Relaxed structures: Cu3AsS4

In Cu3AsS4, one As atom in 4 was replaced by Ag, In or Pt. All runs used one cell of 32 atoms, in which the atoms and the lattice relaxed.

Cu3AsS4 (I-42m), relaxed in HSE12:
{"group": "I-42m", "cell": {"a": 5.308, "c": 10.473}, "sites": [["As", "2b", 0, 0, 0.5], ["Cu", "2a", 0, 0, 0], ["Cu", "4d", 0, 0.5, 0.25], ["S", "8i", 0.2382, 0.2382, 0.3773]]}

Ag substituting for As in Cu3AsS4 (I-42m), 1 in 4, relaxed in r2SCAN:
{"group": "I-4m2", "cell": {"a": 7.446, "c": 21.08}, "sites": [["Ag", "2b", 0, 0, 0.5], ["As", "2a", 0, 0, 0], ["As", "2c", 0, 0.5, 0.25], ["As", "2d", 0, 0.5, 0.75], ["Cu", "4e", 0, 0, 0.255], ["Cu", "4f", 0, 0.5, 0.0039], ["Cu", "16j", 0.2439, 0.2517, 0.1255], ["S", "8i", 0, 0.2442, 0.1902], ["S", "8i", 0, 0.2489, 0.9374], ["S", "8i", 0, 0.2552, 0.6839], ["S", "8i", 0, 0.2627, 0.4325]]}

Ag substituting for As in Cu3AsS4 (I-42m), 1 in 4, relaxed in PBEsol:
{"group": "I-4m2", "cell": {"a": 7.395, "c": 20.892}, "sites": [["Ag", "2b", 0, 0, 0.5], ["As", "2a", 0, 0, 0], ["As", "2c", 0, 0.5, 0.25], ["As", "2d", 0, 0.5, 0.75], ["Cu", "4e", 0, 0, 0.2543], ["Cu", "4f", 0, 0.5, 0.0028], ["Cu", "16j", 0.2446, 0.2508, 0.1252], ["S", "8i", 0, 0.2406, 0.1886], ["S", "8i", 0, 0.2504, 0.6833], ["S", "8i", 0, 0.2541, 0.9365], ["S", "8i", 0, 0.2627, 0.433]]}

Ag substituting for As in Cu3AsS4 (I-42m), 1 in 4, relaxed in r2SCAN+rVV10:
{"group": "I-4m2", "cell": {"a": 7.412, "c": 20.99}, "sites": [["Ag", "2b", 0, 0, 0.5], ["As", "2a", 0, 0, 0], ["As", "2c", 0, 0.5, 0.25], ["As", "2d", 0, 0.5, 0.75], ["Cu", "4e", 0, 0, 0.2554], ["Cu", "4f", 0, 0.5, 0.0034], ["Cu", "16j", 0.2436, 0.2513, 0.1256], ["S", "8i", 0, 0.2435, 0.1902], ["S", "8i", 0, 0.2496, 0.9373], ["S", "8i", 0, 0.2551, 0.6837], ["S", "8i", 0, 0.2628, 0.4325]]}

Ag substituting for As in Cu3AsS4 (I-42m), 1 in 4, relaxed in HSE06:
{"group": "I-4m2", "cell": {"a": 7.488, "c": 21.194}, "sites": [["Ag", "2b", 0, 0, 0.5], ["As", "2a", 0, 0, 0], ["As", "2c", 0, 0.5, 0.25], ["As", "2d", 0, 0.5, 0.75], ["Cu", "4e", 0, 0, 0.2561], ["Cu", "4f", 0, 0.5, 0.006], ["Cu", "16j", 0.2425, 0.2532, 0.1262], ["S", "8i", 0, 0.2406, 0.9386], ["S", "8i", 0, 0.2519, 0.1924], ["S", "8i", 0, 0.2606, 0.4323], ["S", "8i", 0, 0.264, 0.6856]]}

Ag substituting for As in Cu3AsS4 (I-42m), 1 in 4, relaxed in HSE12:
{"group": "I-4m2", "cell": {"a": 7.482, "c": 21.204}, "sites": [["Ag", "2b", 0, 0, 0.5], ["As", "2a", 0, 0, 0], ["As", "2c", 0, 0.5, 0.25], ["As", "2d", 0, 0.5, 0.75], ["Cu", "4e", 0, 0, 0.2564], ["Cu", "4f", 0, 0.5, 0.0064], ["Cu", "16j", 0.2421, 0.2534, 0.1263], ["S", "8i", 0, 0.2388, 0.939], ["S", "8i", 0, 0.2532, 0.1928], ["S", "8i", 0, 0.2609, 0.4323], ["S", "8i", 0, 0.266, 0.686]]}

In substituting for As in Cu3AsS4 (I-42m), 1 in 4, relaxed in r2SCAN:
{"group": "I-4m2", "cell": {"a": 7.457, "c": 21.17}, "sites": [["As", "2a", 0, 0, 0], ["As", "2c", 0, 0.5, 0.25], ["As", "2d", 0, 0.5, 0.75], ["Cu", "4e", 0, 0, 0.2551], ["Cu", "4f", 0, 0.5, 0.0003], ["Cu", "16j", 0.2448, 0.2473, 0.1263], ["In", "2b", 0, 0, 0.5], ["S", "8i", 0, 0.2449, 0.1906], ["S", "8i", 0, 0.2494, 0.9369], ["S", "8i", 0, 0.2556, 0.6844], ["S", "8i", 0, 0.2642, 0.4317]]}

In substituting for As in Cu3AsS4 (I-42m), 1 in 4, relaxed in PBEsol:
{"group": "I-4m2", "cell": {"a": 7.407, "c": 21.0}, "sites": [["As", "2a", 0, 0, 0], ["As", "2c", 0, 0.5, 0.25], ["As", "2d", 0, 0.5, 0.75], ["Cu", "4e", 0, 0, 0.2552], ["Cu", "4f", 0, 0.5, 0.5002], ["Cu", "16j", 0.2446, 0.247, 0.1263], ["In", "2b", 0, 0, 0.5], ["S", "8i", 0, 0.2405, 0.1896], ["S", "8i", 0, 0.2515, 0.6835], ["S", "8i", 0, 0.2534, 0.9361], ["S", "8i", 0, 0.2663, 0.4315]]}

In substituting for As in Cu3AsS4 (I-42m), 1 in 4, relaxed in r2SCAN+rVV10:
{"group": "I-4m2", "cell": {"a": 7.425, "c": 21.083}, "sites": [["As", "2a", 0, 0, 0], ["As", "2c", 0, 0.5, 0.25], ["As", "2d", 0, 0.5, 0.75], ["Cu", "4e", 0, 0, 0.2555], ["Cu", "4f", 0, 0.5, 0.0001], ["Cu", "16j", 0.2443, 0.247, 0.1263], ["In", "2b", 0, 0, 0.5], ["S", "8i", 0, 0.2442, 0.1907], ["S", "8i", 0, 0.2498, 0.9369], ["S", "8i", 0, 0.2555, 0.6842], ["S", "8i", 0, 0.2646, 0.4316]]}

In substituting for As in Cu3AsS4 (I-42m), 1 in 4, relaxed in HSE06:
{"group": "I-4m2", "cell": {"a": 7.5, "c": 21.276}, "sites": [["As", "2a", 0, 0, 0], ["As", "2c", 0, 0.5, 0.25], ["As", "2d", 0, 0.5, 0.75], ["Cu", "4e", 0, 0, 0.2558], ["Cu", "4f", 0, 0.5, 0.0029], ["Cu", "16j", 0.2436, 0.248, 0.1265], ["In", "2b", 0, 0, 0.5], ["S", "8i", 0, 0.2419, 0.9387], ["S", "8i", 0, 0.2521, 0.1926], ["S", "8i", 0, 0.2604, 0.4314], ["S", "8i", 0, 0.2639, 0.6859]]}

In substituting for As in Cu3AsS4 (I-42m), 1 in 4, relaxed in HSE12:
{"group": "I-4m2", "cell": {"a": 7.496, "c": 21.271}, "sites": [["As", "2a", 0, 0, 0], ["As", "2c", 0, 0.5, 0.25], ["As", "2d", 0, 0.5, 0.75], ["Cu", "4e", 0, 0, 0.256], ["Cu", "4f", 0, 0.5, 0.0036], ["Cu", "16j", 0.2434, 0.2482, 0.1266], ["In", "2b", 0, 0, 0.5], ["S", "8i", 0, 0.2402, 0.9392], ["S", "8i", 0, 0.2534, 0.193], ["S", "8i", 0, 0.2596, 0.4313], ["S", "8i", 0, 0.2657, 0.6863]]}

Pt substituting for As in Cu3AsS4 (I-42m), 1 in 4, relaxed in r2SCAN:
{"group": "I-4m2", "cell": {"a": 7.453, "c": 20.816}, "sites": [["As", "2a", 0, 0, 0], ["As", "2c", 0, 0.5, 0.25], ["As", "2d", 0, 0.5, 0.75], ["Cu", "4e", 0, 0, 0.2529], ["Cu", "4f", 0, 0.5, 0.0028], ["Cu", "16j", 0.2456, 0.2541, 0.1244], ["Pt", "2b", 0, 0, 0.5], ["S", "8i", 0, 0.2479, 0.9371], ["S", "8i", 0, 0.2494, 0.1882], ["S", "8i", 0, 0.2527, 0.4374], ["S", "8i", 0, 0.2535, 0.6849]]}

Pt substituting for As in Cu3AsS4 (I-42m), 1 in 4, relaxed in PBEsol:
{"group": "I-4m2", "cell": {"a": 7.398, "c": 20.694}, "sites": [["As", "2a", 0, 0, 0], ["As", "2c", 0, 0.5, 0.25], ["As", "2d", 0, 0.5, 0.75], ["Cu", "4e", 0, 0, 0.2523], ["Cu", "4f", 0, 0.5, 0.0026], ["Cu", "16j", 0.2463, 0.2525, 0.1244], ["Pt", "2b", 0, 0, 0.5], ["S", "8i", 0, 0.2452, 0.1868], ["S", "8i", 0, 0.2486, 0.6844], ["S", "8i", 0, 0.2528, 0.4369], ["S", "8i", 0, 0.2533, 0.9366]]}

Pt substituting for As in Cu3AsS4 (I-42m), 1 in 4, relaxed in r2SCAN+rVV10:
{"group": "I-4m2", "cell": {"a": 7.423, "c": 20.718}, "sites": [["As", "2a", 0, 0, 0], ["As", "2c", 0, 0.5, 0.25], ["As", "2d", 0, 0.5, 0.75], ["Cu", "4e", 0, 0, 0.2532], ["Cu", "4f", 0, 0.5, 0.0025], ["Cu", "16j", 0.2453, 0.2538, 0.1245], ["Pt", "2b", 0, 0, 0.5], ["S", "8i", 0, 0.2483, 0.9371], ["S", "8i", 0, 0.2487, 0.1883], ["S", "8i", 0, 0.2532, 0.4373], ["S", "8i", 0, 0.2534, 0.6847]]}

Pt substituting for As in Cu3AsS4 (I-42m), 1 in 4, relaxed in HSE06:
{"group": "I-4m2", "cell": {"a": 7.518, "c": 20.812}, "sites": [["As", "2a", 0, 0, 0], ["As", "2c", 0, 0.5, 0.25], ["As", "2d", 0, 0.5, 0.75], ["Cu", "4e", 0, 0, 0.2535], ["Cu", "4f", 0, 0.5, 0.0022], ["Cu", "16j", 0.2441, 0.2554, 0.3758], ["Pt", "2b", 0, 0, 0.5], ["S", "8i", 0, 0.2393, 0.9378], ["S", "8i", 0, 0.2508, 0.4391], ["S", "8i", 0, 0.2573, 0.1897], ["S", "8i", 0, 0.2619, 0.6863]]}

Pt substituting for As in Cu3AsS4 (I-42m), 1 in 4, relaxed in HSE12:
{"group": "I-4m2", "cell": {"a": 7.522, "c": 20.78}, "sites": [["As", "2a", 0, 0, 0], ["As", "2c", 0, 0.5, 0.25], ["As", "2d", 0, 0.5, 0.75], ["Cu", "4e", 0, 0, 0.2534], ["Cu", "4f", 0, 0.5, 0.0018], ["Cu", "16j", 0.2437, 0.2553, 0.3758], ["Pt", "2b", 0, 0, 0.5], ["S", "8i", 0, 0.2374, 0.938], ["S", "8i", 0, 0.2505, 0.4396], ["S", "8i", 0, 0.2592, 0.19], ["S", "8i", 0, 0.2635, 0.6867]]}
